Relaxed structures: amorphous SiO2/HfO2 with an oxide layer of 50% Ca and 50% Gd

Each slab has the added oxide between SiO2 below and HfO2 above. Learned potentials melted, quenched and relaxed it. DFT then relaxed only its middle, for up to 12 steps.

A slab (Ca4Gd4Hf24O106Si24), relaxed in r2SCAN:
162
Lattice="10.5 0 0 0 10.5 0 0 0 29" pbc="T T F"
O 0.125 0.099 5.226
O 0.422 7.996 5.284
O 2.744 9.601 5.433
O 8.546 9.056 5.53
O 8.246 1.367 5.651
Si 1.164 9.407 5.692
O 7.656 3.997 5.835
O 8.871 6.288 5.793
Si 9.131 0.048 5.933
Si 9.46 7.758 6.013
O 4.395 0.877 6.383
O 6.388 6.367 6.37
O 4.925 8.612 6.448
Si 7.792 2.586 6.64
Si 7.702 5.45 6.569
Si 3.871 9.848 6.618
O 3.899 6.18 7.09
Si 5.206 7.167 7.131
O 3.931 3.467 7.194
O 6.352 2.299 7.294
O 1.158 9.436 7.303
Si 4.771 2.083 7.426
O 9.624 7.905 7.649
O 9.299 10.493 7.562
O 8.867 2.793 7.851
Si 3.706 4.853 8.026
Si 10.282 9.322 8.11
O 7.91 5.144 8.175
O 3.472 9.816 8.206
O 2.251 5.004 8.725
O 5.641 7.363 8.696
O 4.45 1.598 8.939
Si 8.786 3.986 8.962
O 10.353 4.115 9.386
O 4.571 5.205 9.412
O 0.024 9.238 9.702
Si 1.402 4.226 9.829
Si 3.616 9.447 9.753
Si 4.734 6.783 9.931
O 3.429 7.833 9.949
O 2.23 2.801 10.15
Si 3.383 1.645 10.177
O 7.892 3.654 10.253
O 2.684 0.181 10.37
O 5.061 9.815 10.415
O 1.4 5.165 11.114
Si 10.393 8.928 11.32
O 7.039 0.704 11.377
O 4.496 1.772 11.424
O 5.255 6.789 11.464
O 9.681 7.429 11.507
Si 5.489 0.321 11.621
O 9.436 10.167 11.832
Si 7.988 3.59 11.866
O 8.996 2.279 12.234
O 1.225 8.977 12.18
Si 8.339 0.71 12.357
O 8.724 4.974 12.359
O 6.616 3.252 12.627
Si 1.826 5.423 12.648
Si 9.487 6.386 12.748
O 2.904 6.652 12.734
Si 4.573 6.563 12.957
O 5.159 10.292 13.055
Hf 4.464 3.144 13.218
O 2.419 4.035 13.19
O 4.849 5.077 13.435
O 0.439 5.88 13.38
Ca 0.731 2.157 13.525
O 3.043 1.743 13.77
O 7.996 0.481 13.902
O 8.715 7.179 13.904
Gd 2.604 8.865 13.922
O 4.772 7.678 14.103
Ca 7.566 2.755 14.827
O 1.331 0.314 14.903
O 5.211 2.706 14.929
Gd 6.036 9.964 15.132
Si 2.827 0.983 15.206
O 9.83 2.406 15.244
O 3.805 10.22 15.367
Si 8.738 7.441 15.535
O 2.33 7.797 15.751
O 7.77 8.714 15.836
O 10.148 8.215 15.91
Gd 9.477 0.127 15.978
O 8.448 5.938 16.136
O 7.237 1.142 16.316
O 5.859 5.016 16.258
O 3.044 2.015 16.441
Ca 10.136 4.358 16.365
Gd 4.335 6.847 16.437
Hf 4.576 3.508 16.702
O 5.493 8.634 17.017
O 3.127 4.782 17.064
Hf 1.117 8.204 17.342
O 0.614 10.201 17.635
O 8.472 3.554 17.846
O 0.267 6.392 17.779
Hf 7.152 5.291 17.879
O 8.494 10.409 18.144
O 5.822 3.209 18.174
O 0.737 3.622 18.173
O 2.796 7.176 18.192
Ca 1.724 1.627 18.268
Hf 7.23 1.772 18.279
O 7.986 7.141 18.28
Hf 6.936 8.898 18.404
O 5.463 6.187 18.519
Hf 1.784 5.291 18.635
O 5.905 0.356 18.701
O 0.309 8.421 19.383
Hf 9.863 10.216 19.63
O 0.071 1.588 19.736
Hf 9.688 3.451 19.679
Hf 9.508 6.865 19.672
Hf 4.181 7.088 19.737
O 5.608 8.591 19.842
Hf 4.325 10.358 19.831
O 3.145 1.391 19.935
O 8.191 5.149 19.932
O 8.095 1.947 20.073
O 0.257 5.245 20.055
O 3.068 5.389 20.131
O 3.071 8.83 20.131
O 8.374 8.772 20.162
O 4.218 3.481 21.771
O 9.469 3.478 21.779
O 4.217 6.974 21.768
O 9.47 6.972 21.778
O 4.218 10.474 21.766
O 9.47 10.475 21.778
O 1.688 3.478 21.959
O 6.944 3.476 21.968
O 1.688 6.971 21.965
O 6.942 6.976 21.971
O 1.691 10.474 21.964
O 6.943 10.475 21.968
Hf 2.807 1.727 22.246
Hf 2.806 8.723 22.248
Hf 8.06 1.725 22.259
Hf 2.808 5.225 22.251
Hf 8.06 5.227 22.262
Hf 8.058 8.726 22.26
Hf 0.226 3.474 23.36
Hf 5.472 3.475 23.356
Hf 0.223 6.972 23.363
Hf 5.468 6.975 23.357
Hf 0.225 10.473 23.359
Hf 5.468 10.474 23.353
O 4.175 1.726 23.72
O 9.43 1.725 23.733
O 4.174 5.234 23.73
O 9.427 5.231 23.739
O 4.175 8.726 23.721
O 9.431 8.727 23.732
O 1.373 1.727 23.776
O 6.617 1.725 23.78
O 1.372 5.22 23.782
O 6.616 5.224 23.784
O 1.373 8.722 23.781
O 6.617 8.726 23.784

A slab (Ca4Gd4Hf24O106Si24), relaxed in r2SCAN:
162
Lattice="10.5 0 0 0 10.5 0 0 0 29" pbc="T T F"
O 7.008 1.477 5.428
O 7.602 4.289 5.461
O 7.91 9.407 5.513
O 3.692 1.853 5.628
O 3.615 4.779 5.729
O 8.846 6.849 5.686
O 2.352 7.379 5.804
O 5.194 10.15 5.832
O 0.074 8.82 6.037
O 2.514 9.981 6.13
Si 6.789 10.482 6.072
Si 7.038 2.917 6.198
Si 9.007 8.393 6.239
Si 7.943 5.652 6.333
Si 3.836 0.393 6.382
Si 3.943 3.288 6.383
Si 1.629 8.667 6.525
Si 2.973 6.073 6.551
O 6.534 6.389 6.646
O 5.534 3.272 6.739
O 1.665 5.462 7.302
O 8.116 2.613 7.364
O 2.869 3.189 7.613
O 4.109 6.675 7.557
O 8.678 5.124 7.697
O 6.96 10.434 7.693
O 8.649 8.45 7.838
O 0.127 3.354 7.916
O 3.984 0.674 7.988
Si 5.672 6.67 7.977
Si 1.584 4.051 8.081
Si 9.042 3.619 8.212
O 1.655 8.47 8.151
Si 7.398 9.168 8.613
O 6.181 8.06 8.673
O 5.913 5.393 8.945
Si 3.446 0.717 9.521
O 1.762 4.391 9.663
Si 1.839 8.733 9.707
O 8.889 3.519 9.788
O 2.13 10.319 9.805
O 3.062 2.194 10.009
O 7.69 9.453 10.174
O 3.087 7.89 10.316
O 4.565 0.176 10.549
O 9.148 0.962 10.452
Si 5.919 5.405 10.614
O 0.508 8.373 10.572
Si 2.013 3.191 10.709
Si 9.532 2.47 10.83
O 0.615 2.43 10.958
O 4.348 5.662 11.003
Si 8.056 0.089 11.28
O 6.445 3.99 11.268
O 6.943 6.531 11.283
O 6.762 1.076 11.499
Si 3.296 6.809 11.535
Si 5.219 0.772 11.902
O 1.699 6.442 11.928
Si 0.483 7.569 11.987
O 2.495 3.674 12.143
O 8.863 2.92 12.214
O 9.519 6.87 12.217
O 4.526 2.145 12.408
Si 7.417 3.6 12.542
Si 7.944 6.56 12.595
O 3.957 7.411 12.848
O 8.566 10.237 12.765
Si 3.284 2.753 13.249
O 7.795 5.045 13.213
O 0.882 8.568 13.232
O 5.178 10.268 13.153
Ca 0.022 0.257 13.81
O 2.321 1.539 13.841
O 6.876 2.74 13.783
O 7.487 7.484 13.842
Ca 3.252 9.34 13.752
Ca 6.863 0.489 14.391
O 3.516 3.812 14.454
Ca 4.37 6.247 14.753
Gd 0.993 7.185 15.202
O 2.953 7.88 15.401
O 10.317 1.694 15.519
Gd 1.647 3.042 15.626
O 0.756 5.033 15.733
Gd 7.139 3.702 15.763
O 8.588 5.501 15.845
Hf 7.951 7.362 15.819
O 9.661 8.418 15.797
O 5.857 1.683 16.115
O 5.552 5.047 16.286
O 6.161 8.099 16.482
Hf 10.178 5.095 17.437
O 3.316 3.235 17.542
O 0.841 6.984 17.498
O 3.504 10.283 17.532
O 8.561 3.494 17.589
O 0.821 10.176 17.632
Gd 9.926 1.449 17.693
Hf 4.688 1.516 17.675
O 0.69 3.309 17.651
O 8.609 10.057 17.716
O 8.757 6.951 17.802
O 3.833 6.741 17.922
Hf 4.795 8.657 17.915
Hf 10.132 8.62 18.018
Hf 4.694 4.829 18.067
O 5.809 0.064 18.443
O 5.788 3.011 18.514
O 6.335 5.314 19.097
O 1.017 5.145 19.197
Hf 2.181 6.816 19.218
O 6.309 8.302 19.238
Hf 2.165 10.328 19.207
Hf 2.024 3.247 19.265
Hf 7.548 3.48 19.315
Hf 7.485 10.128 19.318
Hf 7.603 6.798 19.392
O 0.974 1.518 19.459
O 1.057 8.517 19.519
O 8.352 1.561 19.635
O 3.515 1.553 19.657
O 3.575 8.643 19.682
O 3.485 4.934 19.757
O 8.793 5.056 19.788
O 8.85 8.56 19.802
O 2.35 3.306 21.396
O 7.599 3.296 21.397
O 2.349 6.815 21.399
O 7.599 6.799 21.4
O 2.349 10.312 21.403
O 7.599 10.295 21.402
O 4.878 3.303 21.592
O 10.128 3.303 21.598
O 4.878 6.806 21.594
O 10.127 6.808 21.599
O 4.879 10.303 21.595
O 10.129 10.306 21.598
Hf 3.763 1.554 21.881
Hf 9.014 1.553 21.884
Hf 3.767 5.055 21.878
Hf 9.017 5.052 21.883
Hf 3.762 8.556 21.885
Hf 9.012 8.555 21.887
Hf 1.104 3.306 22.984
Hf 6.351 3.298 22.982
Hf 1.101 6.809 22.986
Hf 6.35 6.799 22.985
Hf 1.099 10.308 22.989
Hf 6.348 10.298 22.986
O 7.644 1.547 23.355
O 2.397 1.561 23.358
O 5.202 1.552 23.409
O 10.454 1.558 23.414
O 7.648 5.043 23.355
O 2.4 5.058 23.35
O 5.206 5.052 23.406
O 10.459 5.058 23.409
O 7.643 8.544 23.361
O 2.395 8.56 23.36
O 5.201 8.551 23.413
O 10.452 8.56 23.415

A slab (Ca4Gd4Hf24O106Si24), relaxed in r2SCAN:
162
Lattice="10.5 0 0 0 10.5 0 0 0 29" pbc="T T F"
O 0.666 5.363 5.314
O 9.705 2.914 5.396
O 2.442 7.147 5.683
O 10.183 0.298 5.823
O 4.953 0.424 5.754
O 7.594 1.298 5.834
O 0.193 8.203 5.92
O 2.316 9.972 5.92
Si 10.303 4.247 6.129
Si 0.956 6.766 6.137
Si 9.18 1.547 6.172
O 4.221 5.457 6.162
O 5.508 2.968 6.289
Si 6.073 1.426 6.436
O 6.653 5.391 6.427
O 4.506 8.368 6.382
Si 0.749 9.684 6.386
Si 3.874 9.891 6.457
O 9.153 5.271 6.588
Si 3.725 6.947 6.619
Si 5.353 4.503 6.806
Si 7.882 5.614 7.433
O 0.578 3.699 7.45
O 0.909 6.389 7.736
O 9.308 1.839 7.771
O 6.154 0.969 8.002
O 0.769 9.697 8.019
O 3.804 10.355 8.021
O 7.91 7.113 8.083
O 3.369 6.848 8.216
O 5.13 4.514 8.428
Si 10.492 2.656 8.546
O 7.689 4.542 8.654
O 1.204 1.643 8.924
Si 2.011 6.292 8.922
Si 4.909 0.551 8.971
Si 0.963 0.067 9.341
O 2.493 4.783 9.35
Si 6.376 4.588 9.561
Si 7.195 7.388 9.581
O 4.515 1.957 9.692
O 10.124 3.518 9.885
O 5.635 7.846 9.886
O 1.395 7.017 10.224
O 8.17 8.487 10.171
O 2.175 9.912 10.154
O 10.081 10.464 10.158
O 4.851 10.161 10.319
O 6.859 5.948 10.353
O 6.249 3.497 10.726
Si 3.012 4.68 10.873
Si 9.078 9.519 11.041
Si 3.449 9.89 11.142
Si 5.049 2.45 11.17
O 4.043 5.898 11.162
Si 4.954 7.297 11.291
Si 10.469 4.176 11.355
O 9.941 5.735 11.434
O 3.709 3.354 11.591
O 1.586 4.442 11.633
Si 0.469 7.037 11.616
O 3.813 8.399 11.732
O 10.106 8.448 11.778
O 8.213 10.49 11.921
O 3.056 0.373 12.349
O 5.485 1.583 12.415
O 10.218 3.034 12.501
O 5.805 7.074 12.672
O 1.396 7.113 12.887
Gd 8.379 1.756 13.211
Gd 1.98 2.603 13.189
Ca 0.868 9.262 13.816
Ca 3.324 6.772 13.936
Gd 4.74 0.187 14.092
Si 6.488 7.217 14.207
O 9.697 0.472 14.291
O 2.452 4.391 14.32
O 7.879 6.353 14.314
O 6.569 8.805 14.496
O 6.759 1.161 14.727
O 3.118 1.565 14.743
O 3.086 9.053 14.744
O 7.897 3.734 15.023
O 10.226 5.226 15.162
O 5.392 6.559 15.222
Si 8.594 5.197 15.298
Gd 8.17 10.011 15.609
O 0.451 8.223 15.756
Hf 1.555 5.011 15.996
O 2.731 6.658 16.104
Hf 6.772 2.463 16.376
Hf 2.399 8.793 16.622
Hf 2.941 1.681 16.744
O 4.822 2.61 16.832
O 8.434 5.794 16.82
O 1.605 3.261 16.99
O 4.078 10.427 17.044
O 1.506 0.16 17.055
O 7.699 0.941 17.179
Hf 4.827 6.647 17.205
Hf 10.03 7.245 17.289
O 8.546 8.639 17.261
O 4.239 4.96 17.746
O 7.58 3.539 17.804
O 0.738 5.591 17.855
O 3.7 8.016 18.046
O 0.919 8.397 18.252
O 6.484 6.933 18.372
O 3.105 1.848 18.787
Hf 7.796 5.224 18.813
O 0.062 1.784 18.857
Hf 4.451 0.137 19.033
Hf 4.488 3.399 19.037
Hf 0.8 3.63 18.979
Hf 0.756 10.424 18.96
O 9.027 6.91 19.135
Hf 7.774 8.471 19.11
O 5.643 1.719 19.224
Ca 8.058 1.729 19.315
Ca 2.139 6.992 19.517
O 9.517 4.318 19.622
O 6.127 9.61 19.593
O 9.386 9.84 19.616
O 2.554 4.393 19.68
O 6.095 4.527 19.709
O 2.583 9.939 19.687
O 0.813 3.095 21.285
O 4.316 3.092 21.28
O 7.814 3.096 21.28
O 0.821 8.345 21.267
O 4.316 8.344 21.278
O 7.815 8.346 21.271
O 0.819 0.375 21.464
O 4.32 0.371 21.477
O 7.817 0.374 21.471
O 0.821 5.62 21.469
O 4.319 5.62 21.47
O 7.819 5.623 21.468
Hf 9.568 9.761 21.75
Hf 2.569 4.505 21.764
Hf 6.069 4.506 21.759
Hf 9.567 4.508 21.765
Hf 2.568 9.757 21.756
Hf 6.069 9.758 21.761
Hf 0.817 1.84 22.865
Hf 4.319 1.843 22.866
Hf 7.819 1.845 22.864
Hf 0.821 7.097 22.853
Hf 4.32 7.091 22.86
Hf 7.82 7.096 22.856
O 2.568 3.137 23.24
O 6.066 3.137 23.235
O 9.562 3.141 23.242
O 2.563 8.389 23.231
O 6.072 8.386 23.233
O 9.57 8.392 23.221
O 2.565 0.694 23.284
O 6.071 0.695 23.292
O 9.57 0.697 23.281
O 2.571 5.947 23.285
O 6.069 5.945 23.284
O 9.57 5.951 23.283

A slab (Ca4Gd4Hf24O106Si24), relaxed in r2SCAN:
162
Lattice="10.5 0 0 0 10.5 0 0 0 29" pbc="T T F"
O 9.567 7.525 5.086
O 6.724 8.22 5.065
O 1.742 6.793 5.542
O 4.538 7.1 5.586
Si 8.147 7.855 5.854
Si 5.357 8.448 6.003
Si 0.199 6.823 6.064
O 7.968 3.675 6.235
O 10.166 5.298 6.314
Si 3.17 6.574 6.314
O 4.016 9.436 6.345
O 6.979 1.038 6.527
O 5.403 3.307 6.515
O 3.407 5.007 6.566
O 8.493 9.266 6.636
O 7.877 6.436 6.699
Si 6.842 2.643 6.863
Si 8.683 5.002 6.92
Si 7.304 10.127 7.348
O 6.141 8.973 7.36
Si 4.506 4.257 7.481
O 0.11 7.643 7.466
O 3.148 7.397 7.719
Si 3.329 9.028 7.794
O 1.824 9.548 8.043
O 5.345 5.358 8.395
O 6.963 2.756 8.473
O 3.683 3.305 8.493
O 8.854 4.557 8.494
Si 0.592 8.653 8.63
O 7.638 0.006 8.874
O 9.391 1.949 9.12
O 4.172 9.455 9.11
O 10.077 9.801 9.114
Si 8.349 3.205 9.233
Si 9.048 0.402 9.616
O 0.96 7.797 9.93
Si 5.27 5.697 9.964
Si 3.342 3.455 10.13
O 4.362 7.002 10.241
O 1.936 4.28 10.341
Si 4.773 8.578 10.336
O 6.416 8.589 10.342
O 6.782 5.995 10.44
O 4.638 4.393 10.697
O 8.945 7.488 10.658
O 7.951 3.443 10.79
Si 7.365 7.42 10.961
O 3.491 2.174 11.081
O 8.965 0.281 11.23
Si 0 7.553 11.213
Ca 5.704 2.144 11.743
O 4.117 9.139 11.679
Si 1.167 4.661 11.76
O 0.601 6.188 11.823
O 10.332 3.689 11.901
Si 8.745 3.827 12.205
O 0.059 8.801 12.238
Si 10.005 10.373 12.482
O 0.75 0.847 12.564
O 7.063 7.48 12.563
O 8.547 5.368 12.671
O 5.892 0.114 12.925
O 2.195 4.329 12.938
Si 4.498 9.806 13.108
O 7.979 2.85 13.236
Gd 2.386 2.034 13.381
Si 7.466 6.201 13.567
O 3.235 0.041 13.728
O 4.877 2.752 13.817
O 9.204 10.255 13.882
O 6.339 5.16 14.051
O 4.899 8.596 14.158
Ca 3.926 4.851 14.408
Gd 7.226 9.388 14.43
Hf 6.62 2.76 14.739
O 7.973 7.086 14.813
Ca 1.425 9.637 15.052
O 7.248 0.987 15.391
O 1.095 1.333 15.362
O 2.53 3.487 15.698
Si 4.616 8.166 15.746
O 4.557 6.567 15.764
Gd 9.261 0.964 16.298
Si 1.261 2.68 16.273
O 10.213 3.242 16.321
O 3.293 8.92 16.305
O 6.776 3.798 16.35
O 6.059 8.627 16.4
Gd 6.784 6.098 16.498
O 10.215 9.414 16.508
O 1.405 2.444 17.905
O 7.808 7.432 17.988
O 8.447 2.287 18.089
O 5.386 5.199 18.142
O 5.065 2.526 18.187
Ca 3.271 3.903 18.172
O 8.4 4.924 18.197
O 1.133 5.053 18.18
O 1.488 10.402 18.234
O 8.422 10.126 18.269
O 4.977 10.349 18.283
Hf 10.087 3.737 18.43
Hf 3.224 9.268 18.39
Hf 6.719 3.551 18.485
Hf 10.392 9.083 18.468
Hf 6.56 8.938 18.626
O 1.747 7.899 18.709
O 4.635 7.853 18.71
O 9.991 7.461 19.621
Hf 1.244 6.24 19.722
Hf 8.324 6.342 19.707
Hf 8.44 1.046 19.776
Hf 1.501 1.245 19.777
Hf 4.929 1.246 19.751
Hf 5.074 6.252 19.807
O 3.162 2.297 19.943
O 10.227 2.292 19.878
O 6.767 2.23 20.043
O 3.179 5.436 20.092
O 6.707 4.928 20.233
O 10.09 4.988 20.221
O 6.686 7.541 20.155
O 3.177 10.223 20.221
O 6.714 10.234 20.226
O 10.212 10.25 20.184
O 1.424 0.917 21.879
O 4.936 0.918 21.876
O 8.429 0.924 21.876
O 1.433 6.166 21.871
O 4.928 6.169 21.874
O 8.428 6.172 21.871
O 1.43 3.637 22.067
O 4.929 3.639 22.064
O 8.429 3.644 22.071
O 1.427 8.889 22.068
O 4.929 8.891 22.073
O 8.428 8.894 22.067
Hf 3.179 4.755 22.354
Hf 6.678 4.758 22.354
Hf 10.181 4.756 22.354
Hf 3.178 10.003 22.359
Hf 6.679 10.009 22.361
Hf 10.178 10.009 22.36
Hf 1.428 2.17 23.462
Hf 4.93 2.172 23.458
Hf 8.429 2.171 23.463
Hf 1.427 7.417 23.457
Hf 4.928 7.418 23.46
Hf 8.428 7.422 23.456
O 3.181 0.875 23.828
O 6.683 0.877 23.836
O 10.176 0.876 23.837
O 3.179 6.123 23.829
O 6.678 6.126 23.828
O 10.181 6.125 23.825
O 3.18 3.317 23.884
O 6.676 3.32 23.883
O 10.18 3.319 23.886
O 3.175 8.565 23.887
O 6.679 8.567 23.886
O 10.177 8.566 23.884

A slab (Ca4Gd4Hf24O106Si24), relaxed in r2SCAN:
162
Lattice="10.5 0 0 0 10.5 0 0 0 29" pbc="T T F"
O 8.241 4.316 5.272
O 5.349 4.508 5.404
O 0.232 5.026 5.391
O 10.277 2.437 5.793
O 2.716 5.594 5.805
O 0.695 7.567 5.861
Si 9.689 3.949 5.977
O 0.072 10.287 6.04
Si 6.854 4.629 6.086
O 8.18 1.117 6.234
Si 1.188 6.043 6.209
O 2.595 9.152 6.22
Si 3.985 4.705 6.33
O 5.634 1.477 6.453
Si 0.996 9.025 6.528
Si 9.772 1.103 6.592
O 3.477 3.138 6.568
O 6.851 6.189 6.596
O 5.046 8.304 7.033
Si 7.044 1.832 7.148
O 6.988 3.467 7.238
Si 4.295 1.884 7.266
Si 3.743 9.258 7.37
Si 5.669 6.847 7.536
O 3.729 0.395 7.583
O 9.613 4.097 7.605
O 4.532 5.652 7.58
O 0.929 5.877 7.82
O 0.747 9.041 8.139
O 9.845 1.242 8.243
O 7.288 1.22 8.644
Si 10.188 5.199 8.643
O 4.702 2.615 8.65
O 3.22 8.6 8.763
O 8.946 6.193 8.927
O 6.398 7.083 8.961
Si 8.72 0.986 9.415
Si 1.714 8.73 9.38
Si 7.661 6.505 9.884
Si 4.502 1.841 10.089
O 0.494 4.921 10.056
O 8.512 10.059 10.096
O 4.9 0.304 10.153
O 1.009 7.503 10.174
O 2.904 2.12 10.478
O 1.637 9.905 10.513
O 9.136 2.076 10.56
O 7.122 5.32 10.866
O 7.934 7.676 10.923
Gd 6.338 9.321 10.864
Si 1.205 6.085 11.015
O 5.326 2.662 11.223
O 2.847 6.067 11.251
Ca 9.716 8.756 11.541
O 5.381 7.095 11.901
O 3.466 8.608 11.918
Si 2.346 2.087 11.983
Si 2.264 9.672 12.022
Si 9.627 2.082 12.101
O 0.776 2.449 12.168
Si 6.463 5.861 12.287
Si 3.753 7.008 12.275
O 0.406 6.186 12.382
O 2.662 0.617 12.621
O 9.432 0.574 12.74
Si 4.922 3.233 12.662
O 5.348 4.772 12.733
O 7.011 10.004 12.718
O 3.239 3.126 12.908
O 1.051 9.083 12.897
O 8.969 3.191 13.016
O 7.444 6.134 13.522
Ca 0.218 4.436 13.738
Si 8.187 10.454 13.702
O 3.417 6.65 13.788
O 5.516 2.499 13.93
O 8.959 9.031 14.195
Ca 7.53 3.288 14.77
Hf 0.467 9.338 14.796
O 7.788 0.918 14.906
Gd 8.323 6.989 15.338
O 2.504 9.186 15.291
Gd 3.96 2.69 15.548
O 0.107 0.53 15.59
O 4.586 0.53 15.579
O 9.373 4.767 15.569
O 1.645 4.537 15.687
Gd 2.518 6.699 15.722
O 0.202 7.658 15.818
O 5.702 4.175 16.074
Si 3.295 10.293 16.206
O 6.525 7.992 16.255
Ca 6.586 10.471 16.523
O 2.378 1.098 16.62
Hf 0.201 4.609 17.096
Hf 0.387 0.735 17.535
O 3.967 6.185 17.521
O 3.93 9.395 17.478
O 9.257 6.262 17.644
O 10.031 2.685 17.66
O 4.244 2.855 17.75
O 1.324 6.292 17.674
O 9.405 9.612 17.679
O 1.39 9.445 17.772
Hf 5.376 7.856 17.892
Hf 5.414 4.512 17.957
Hf 0.133 7.899 18.127
O 7.503 1.13 18.37
O 6.377 6.312 18.639
O 7.225 4.011 18.708
O 6.516 9.194 18.708
O 1.784 4.162 18.828
O 1.678 1.037 19.138
Hf 8.597 2.592 19.162
Hf 2.692 6.041 19.236
Hf 2.991 2.547 19.274
Hf 8.202 5.909 19.287
Hf 2.82 9.653 19.295
Hf 8.217 9.883 19.265
O 1.558 7.806 19.611
O 9.506 4.429 19.749
O 4.195 4.492 19.745
O 4.125 7.897 19.668
O 9.192 7.866 19.681
O 4.091 0.781 19.779
O 9.588 0.88 19.771
O 3.004 2.633 21.368
O 8.254 2.627 21.368
O 3.003 6.128 21.367
O 8.253 6.131 21.367
O 3.002 9.627 21.366
O 8.252 9.63 21.369
O 0.283 2.628 21.564
O 5.532 2.628 21.566
O 0.281 6.124 21.564
O 5.532 6.13 21.563
O 0.279 9.627 21.564
O 5.533 9.629 21.564
Hf 4.42 0.878 21.849
Hf 4.418 7.88 21.85
Hf 9.667 7.875 21.85
Hf 9.668 0.878 21.85
Hf 4.418 4.379 21.851
Hf 9.668 4.376 21.851
Hf 1.756 2.628 22.954
Hf 7.006 2.628 22.955
Hf 1.755 6.125 22.954
Hf 7.004 6.129 22.953
Hf 1.754 9.626 22.951
Hf 7.006 9.628 22.955
O 3.052 0.88 23.319
O 8.303 0.881 23.326
O 3.052 4.381 23.326
O 8.3 4.379 23.323
O 3.053 7.878 23.325
O 8.303 7.878 23.326
O 0.611 0.878 23.377
O 5.86 0.878 23.38
O 0.609 4.376 23.381
O 5.859 4.38 23.378
O 0.611 7.876 23.374
O 5.861 7.881 23.377

A slab (Ca4Gd4Hf24O106Si24), relaxed in r2SCAN:
162
Lattice="10.5 0 0 0 10.5 0 0 0 29" pbc="T T F"
O 6.974 1.133 5.252
O 4.211 0.313 5.433
O 9.504 0.503 5.442
O 8.792 3.213 5.442
O 1.548 0.157 5.476
Si 8.408 1.641 5.841
O 10.424 8.464 5.97
Si 5.689 0.572 6.103
Si 2.854 0.858 6.149
O 9.564 5.928 6.09
Si 0.152 10.073 6.136
O 3.076 2.492 6.224
Si 8.686 4.574 6.387
O 7.142 5.053 6.369
O 6.045 9.573 6.597
Si 9.586 7.378 6.867
O 4.683 4.481 6.986
O 8.088 7.968 6.967
O 5.433 1.809 7.14
Si 4.251 2.934 7.285
Si 5.97 5.375 7.433
O 8.391 1.663 7.476
O 5.741 6.997 7.512
Si 6.633 8.383 7.51
O 2.651 0.529 7.759
O 0.504 2.255 7.814
O 0.215 10.229 7.771
O 9.149 4.119 7.881
Si 9.465 2.589 8.278
Si 1.196 0.878 8.393
O 10.138 7.206 8.401
O 3.826 2.789 8.825
O 6.43 4.784 8.868
O 6.766 9.087 8.952
O 9.136 2.253 9.82
O 1.353 1.109 9.963
Si 10.155 7.269 9.972
O 2.387 4.466 10.072
Si 3.651 3.468 10.265
O 7.138 0.445 10.543
Si 6.312 4.921 10.485
Si 6.296 9.509 10.473
O 0.653 6.237 10.565
O 3.124 7.072 10.669
O 4.65 9.275 10.657
O 4.816 4.447 10.785
O 9.228 8.124 10.812
Si 8.569 1.164 10.881
Si 2.167 5.785 11.014
O 6.492 6.442 10.969
O 1.859 9.327 10.983
O 9.838 0.129 11.12
Si 1.033 0.225 11.291
O 7.356 4.019 11.322
Si 3.296 8.567 11.339
O 3.559 2.332 11.403
O 6.889 8.784 11.821
O 8.342 1.883 12.319
Si 6.703 7.234 12.378
O 2.097 5.274 12.498
O 1.271 0.799 12.736
Si 7.351 3.153 12.725
Si 4.324 1.984 12.848
Ca 9.195 9.209 12.837
O 5.805 2.687 12.973
Ca 1.293 3.132 13.037
O 3.208 8.346 12.957
O 4.471 0.442 13.15
O 8.023 6.769 13.151
O 5.428 7.108 13.335
O 3.309 2.641 13.924
O 7.832 3.805 14.078
O 10.148 7.707 14.183
Si 4.202 7.767 14.2
Ca 1.393 6.381 14.298
Si 8.627 7.33 14.641
O 7.87 8.784 14.685
O 0.896 4.297 14.875
Gd 3.001 0.293 15.022
O 3.429 6.733 15.127
O 4.575 9.04 15.091
Gd 6.417 10.287 15.392
Gd 6.259 3.258 15.798
O 8.452 6.277 15.802
O 1.442 1.543 15.909
O 7.774 1.473 15.935
Gd 2.717 3.548 15.93
Ca 9.417 3.875 15.864
O 4.698 1.414 15.954
O 4.677 4.69 16.192
O 7.247 4.496 17.345
Hf 4.376 6.227 17.456
O 6.299 10.163 17.542
O 2.893 10.374 17.505
O 2.494 5.059 17.598
O 9.844 10.457 17.641
O 9.83 2.468 17.715
O 9.988 5.119 17.716
O 6.236 7.214 17.672
O 2.75 7.54 17.748
O 9.894 7.62 17.822
Hf 1.06 1.119 17.9
O 6.265 2.263 17.923
O 2.907 2.435 17.873
Hf 8.168 6.302 17.926
Hf 8.153 1.12 17.963
Hf 4.561 1.104 18.1
Hf 1.04 6.383 18.276
O 4.699 4.907 18.981
Hf 6.474 3.796 19.234
Hf 6.282 8.811 19.178
Hf 2.883 8.997 19.196
Hf 9.812 9.092 19.211
Hf 2.872 3.822 19.318
Hf 9.866 3.782 19.295
O 1.139 10.141 19.348
O 8.027 10.135 19.371
O 4.604 10.142 19.456
O 1.081 2.414 19.632
O 8.14 5.003 19.563
O 8.033 7.646 19.602
O 8.141 2.42 19.658
O 4.554 2.451 19.747
O 1.106 4.961 19.691
O 4.565 7.657 19.664
O 1.11 7.696 19.761
O 2.838 3.563 21.347
O 6.349 3.561 21.35
O 2.841 8.811 21.342
O 6.349 8.811 21.344
O 9.844 8.812 21.343
O 9.845 3.563 21.35
O 2.84 1.034 21.542
O 6.346 1.034 21.539
O 9.842 1.035 21.544
O 2.844 6.283 21.542
O 6.342 6.282 21.538
O 9.841 6.282 21.543
Hf 4.592 2.148 21.826
Hf 1.091 2.15 21.834
Hf 8.094 2.152 21.831
Hf 1.091 7.397 21.824
Hf 4.593 7.398 21.827
Hf 8.092 7.399 21.825
Hf 2.841 4.812 22.934
Hf 6.342 4.814 22.933
Hf 9.841 4.812 22.936
Hf 2.841 10.059 22.929
Hf 6.344 10.063 22.929
Hf 9.842 10.059 22.93
O 1.094 3.516 23.31
O 4.589 3.517 23.298
O 8.097 3.517 23.308
O 1.095 8.763 23.299
O 4.593 8.766 23.297
O 8.095 8.766 23.3
O 1.091 0.705 23.36
O 4.593 0.707 23.352
O 8.092 0.709 23.358
O 1.091 5.959 23.357
O 4.594 5.959 23.36
O 8.088 5.961 23.357
